Relaxed structures: Fm-3m Ag(111) on P-6m2 GaSe(0001)

7 cells of Ag(111) on 4 of GaSe(0001), with [3-1-2] along [11-20]; the film is strained by −1.6% and −1.6% in the plane and +1.4% along its normal. The learned potential PET-MAD placed the film on the substrate, for up to three pairs of terminations. DFT then relaxed up to 6 Å on each side of the interface, with the rest of the substrate held and the rest of the film rigid, and the same atoms of each slab alone.

The interface (Ag35Ga32Se32), relaxed in r2SCAN+rVV10:
99
Lattice="7.5196 0 0 -3.7598 6.5122 0 0 0 56" pbc="T T F"
Se -0.001 0.003 7.394
Se 3.759 0.003 7.394
Se -1.881 3.259 7.394
Se 1.879 3.259 7.394
Ga -0.002 2.173 8.555
Ga 3.758 2.173 8.555
Ga -1.882 5.429 8.555
Ga 1.878 5.429 8.555
Ga 0.001 2.171 10.996
Ga 3.761 2.171 10.996
Ga -1.879 5.427 10.996
Ga 1.881 5.427 10.996
Se 0 0 12.157
Se 3.76 0 12.157
Se -1.88 3.256 12.157
Se 1.88 3.256 12.157
Se 1.88 1.085 15.424
Se 5.64 1.085 15.424
Se 0 4.341 15.424
Se 3.76 4.341 15.424
Ga 0 0 16.582
Ga 3.76 0 16.582
Ga -1.88 3.256 16.582
Ga 1.88 3.256 16.582
Ga 0 0 19.014
Ga 3.76 0 19.014
Ga -1.88 3.256 19.014
Ga 1.88 3.256 19.014
Se 1.88 1.085 20.172
Se 5.64 1.085 20.172
Se 0 4.341 20.172
Se 3.76 4.341 20.172
Se 0 0 23.439
Se 3.76 0 23.439
Se -1.88 3.256 23.439
Se 1.88 3.256 23.439
Ga 0 2.171 24.596
Ga 3.76 2.171 24.596
Ga -1.88 5.427 24.596
Ga 1.88 5.427 24.596
Ga 0 2.171 27.028
Ga 3.76 2.171 27.028
Ga -1.88 5.427 27.028
Ga 1.88 5.427 27.028
Se 0 0 28.185
Se 3.76 0 28.185
Se -1.88 3.256 28.185
Se 1.88 3.256 28.185
Se 1.88 1.085 31.452
Se 5.64 1.085 31.452
Se 0 4.341 31.452
Se 3.76 4.341 31.452
Ga 0 0.001 32.614
Ga 3.761 0 32.609
Ga -1.88 3.257 32.609
Ga 1.879 3.256 32.609
Ga 3.76 0.002 35.043
Ga -1.879 3.26 35.042
Ga 1.875 3.259 35.041
Ga -0.002 0.006 35.053
Se 1.888 1.088 36.221
Se 5.636 1.095 36.223
Se -0.002 4.344 36.228
Se 3.754 4.338 36.215
Ag 3.29 3.865 39.047
Ag 0.06 0.14 39.113
Ag 2.736 1.072 39.056
Ag 5.431 1.989 39.059
Ag 0.595 2.934 39.083
Ag -1.548 4.789 39.089
Ag 1.134 5.719 39.091
Ag 3.818 2.309 41.425
Ag -1.017 3.234 41.449
Ag 1.676 4.169 41.445
Ag -0.48 6.034 41.45
Ag 5.965 0.448 41.463
Ag 1.134 1.382 41.459
Ag 4.357 5.096 41.457
Ag 4.352 0.749 43.819
Ag -0.482 1.679 43.819
Ag 2.204 2.609 43.819
Ag 4.89 3.54 43.819
Ag 0.055 4.47 43.819
Ag 2.741 5.4 43.819
Ag -2.093 6.331 43.819
Ag 0.06 0.128 46.199
Ag 2.746 1.058 46.199
Ag 5.431 1.988 46.199
Ag 0.598 2.918 46.199
Ag 3.283 3.849 46.199
Ag -1.551 4.779 46.199
Ag 1.135 5.709 46.199
Ag 5.966 0.439 48.593
Ag 1.132 1.369 48.593
Ag 3.818 2.3 48.593
Ag -1.016 3.23 48.593
Ag 1.669 4.16 48.593
Ag 4.355 5.09 48.593
Ag -0.479 6.021 48.593

The strained slab of Fm-3m Ag(111) alone (Ag35), relaxed in r2SCAN+rVV10:
35
Lattice="7.5196 0 0 -3.7598 6.5122 0 0 0 23.04" pbc="T T F"
Ag 0.062 0.135 6.747
Ag 2.748 1.068 6.746
Ag 5.434 1.998 6.742
Ag 0.598 2.927 6.749
Ag 3.286 3.858 6.747
Ag -1.549 4.788 6.747
Ag 1.136 5.718 6.747
Ag 5.97 0.441 9.146
Ag 1.134 1.373 9.145
Ag 3.821 2.301 9.143
Ag -1.016 3.234 9.147
Ag 1.673 4.164 9.145
Ag 4.357 5.094 9.148
Ag -0.476 6.026 9.145
Ag 4.354 0.757 11.523
Ag -0.48 1.687 11.523
Ag 2.206 2.617 11.523
Ag 4.891 3.548 11.523
Ag 0.058 4.478 11.523
Ag 2.743 5.408 11.523
Ag -2.091 6.339 11.523
Ag 0.062 0.136 13.904
Ag 2.748 1.066 13.904
Ag 5.434 1.996 13.904
Ag 0.599 2.926 13.904
Ag 3.285 3.857 13.904
Ag -1.549 4.787 13.904
Ag 1.137 5.717 13.904
Ag 5.968 0.447 16.297
Ag 1.134 1.377 16.297
Ag 3.82 2.308 16.297
Ag -1.014 3.238 16.297
Ag 1.672 4.168 16.297
Ag 4.357 5.098 16.297
Ag -0.477 6.029 16.297

The interface (Ag35Ga32Se32), relaxed in r2SCAN+rVV10:
99
Lattice="7.5196 0 0 -3.7598 6.5122 0 0 0 56" pbc="T T F"
Se 1.879 1.089 7.388
Se 5.638 1.089 7.388
Se -0.001 4.345 7.388
Se 3.759 4.345 7.388
Ga 3.757 0.003 8.551
Ga 7.517 0.003 8.551
Ga 1.877 3.259 8.551
Ga 5.637 3.259 8.551
Ga 0.001 0 10.991
Ga 3.761 0 10.991
Ga -1.879 3.256 10.991
Ga 1.881 3.256 10.991
Se 1.88 1.085 12.152
Se 5.64 1.085 12.152
Se 0 4.341 12.152
Se 3.76 4.341 12.152
Se 0 0 15.419
Se 3.76 0 15.419
Se -1.88 3.256 15.419
Se 1.88 3.256 15.419
Ga 0 2.171 16.576
Ga 3.76 2.171 16.576
Ga -1.88 5.427 16.576
Ga 1.88 5.427 16.576
Ga 0 2.171 19.007
Ga 3.76 2.171 19.007
Ga -1.88 5.427 19.007
Ga 1.88 5.427 19.007
Se 0 0 20.165
Se 3.76 0 20.165
Se -1.88 3.256 20.165
Se 1.88 3.256 20.165
Se 1.88 1.085 23.432
Se 5.64 1.085 23.432
Se 0 4.341 23.432
Se 3.76 4.341 23.432
Ga 0 0 24.59
Ga 3.76 0 24.59
Ga -1.88 3.256 24.59
Ga 1.88 3.256 24.59
Ga 0 0 27.022
Ga 3.76 0 27.022
Ga -1.88 3.256 27.022
Ga 1.88 3.256 27.022
Se 1.88 1.085 28.18
Se 5.64 1.085 28.18
Se 0 4.341 28.18
Se 3.76 4.341 28.18
Se 0 0 31.447
Se 3.76 0 31.447
Se -1.88 3.256 31.447
Se 1.88 3.256 31.447
Ga 0 2.171 32.597
Ga 3.758 2.171 32.603
Ga -1.879 5.425 32.603
Ga 1.88 5.428 32.603
Ga 0.001 2.172 35.027
Ga 3.758 2.166 35.039
Ga -1.872 5.426 35.04
Ga 1.877 5.432 35.04
Se 0.011 0.004 36.212
Se 3.761 0 36.233
Se 5.641 3.244 36.216
Se 1.873 3.261 36.215
Ag 0.491 0.534 39.052
Ag 3.181 1.464 39.098
Ag 5.866 2.408 39.061
Ag 1.042 3.329 39.062
Ag 3.719 4.26 39.105
Ag -1.111 5.191 39.104
Ag 1.567 6.126 39.101
Ag 6.403 0.858 41.445
Ag 1.564 1.78 41.444
Ag -0.574 3.641 41.45
Ag 4.258 2.712 41.459
Ag 2.105 4.573 41.462
Ag -2.728 5.509 41.458
Ag -0.042 6.435 41.476
Ag 2.102 0.219 43.825
Ag 4.788 1.149 43.825
Ag -0.046 2.079 43.825
Ag 2.64 3.01 43.825
Ag -2.195 3.94 43.825
Ag 0.491 4.87 43.825
Ag 3.177 5.801 43.825
Ag 0.496 0.528 46.205
Ag 3.182 1.458 46.205
Ag 5.867 2.389 46.205
Ag 1.033 3.319 46.205
Ag 3.719 4.249 46.205
Ag -1.115 5.179 46.205
Ag 1.57 6.11 46.205
Ag 6.402 0.839 48.599
Ag 1.568 1.77 48.599
Ag 4.254 2.7 48.599
Ag -0.581 3.63 48.599
Ag 2.105 4.561 48.599
Ag -2.729 5.491 48.599
Ag -0.043 6.421 48.599
